Relaxed point defects in In4Se5Te (Imma)

Each is one defect in a periodic cell, named by the atoms that it adds and removes. Nearby atoms may have rearranged, and its site needn't be the most stable one. Unless it was free, the lattice is the bulk crystal's, which may come from another functional.

One interstitial Cu atom (CuIn32Se40Te8), relaxed in r2SCAN+rVV10 with the lattice free:
81
Lattice="-8.1187 -8.0801 0 0.0038 -16.164 0 20.2968 20.2001 16.961" pbc="T T T"
In 0.008 -16.158 0.004
In 0.001 -12.13 0.004
In 0 -8.071 0.032
In 0.005 -4.053 0.032
Se -6.126 -22.221 0.092
Se -6.149 -14.145 0.084
Se -1.984 -14.147 0.092
Se -1.964 -6.059 0.084
In -4.055 -18.184 1.491
In -4.057 -10.102 1.489
In -1.916 -14.154 2.875
In 1.925 -14.134 2.875
Se -4.058 -12.302 2.942
Te -0.003 -12.012 2.852
Te -0.004 -8.196 2.879
Se -4.056 -7.902 2.942
In -1.915 -6.053 2.881
In 1.92 -6.071 2.881
Te 0.009 -3.928 2.879
Te 0.008 -0.112 2.852
Se -4.058 -15.999 2.964
Se -4.056 -4.205 2.964
Se 2.267 -6.068 5.634
Se 5.861 -6.068 5.628
Se 2.263 2.024 5.628
Se 5.857 2.024 5.634
In 4.063 -11.938 5.709
In 4.064 -8.27 5.709
In 4.061 -3.863 5.67
In 4.063 -0.181 5.67
Se 2.103 -10.104 5.806
Se 6.024 -10.104 5.806
Se 2.106 -2.021 5.758
Se 6.018 -2.023 5.758
In 8.123 -6.064 6.945
In 8.121 2.018 6.948
In 2.049 -2.021 8.421
In 6.074 -2.023 8.421
Se 4.064 -12.016 8.486
Se 4.064 -8.192 8.486
Se 4.062 -3.946 8.451
Se 8.102 -3.94 8.485
In 10.142 -2.024 8.479
Se 4.062 -0.098 8.451
Se 8.102 -0.107 8.485
Se 8.14 4.143 8.485
In 6.1 6.06 8.479
Se 8.141 7.976 8.485
In 4.063 -6.06 9.982
In 4.06 2.016 9.982
Se 6.124 -2.023 11.144
Se 10.119 6.059 11.144
In 8.101 -3.905 11.242
Se 10.007 -2.024 11.159
In 8.101 -0.143 11.242
In 8.141 4.179 11.242
Se 6.236 6.06 11.159
In 8.141 7.941 11.242
Se 6.312 -6.068 11.332
Se 9.934 -6.06 11.332
Se 6.311 2.022 11.329
Se 9.932 2.014 11.329
Cu 12.181 6.058 12.401
Se 16.275 0.155 13.986
Se 16.208 3.877 13.986
Se 16.206 8.236 13.986
Se 16.274 11.961 13.986
Te 12.184 -3.913 14.105
Te 12.181 -0.135 14.105
In 10.225 1.952 14.092
In 14.138 1.952 14.097
Te 12.181 4.075 14.088
Te 12.18 8.041 14.088
In 10.224 10.164 14.097
In 14.136 10.164 14.092
In 16.24 6.056 15.473
In 16.24 14.14 15.473
Se 14.15 2.026 16.862
Se 14.152 10.09 16.857
Se 18.328 10.106 16.857
Se 18.329 18.17 16.862
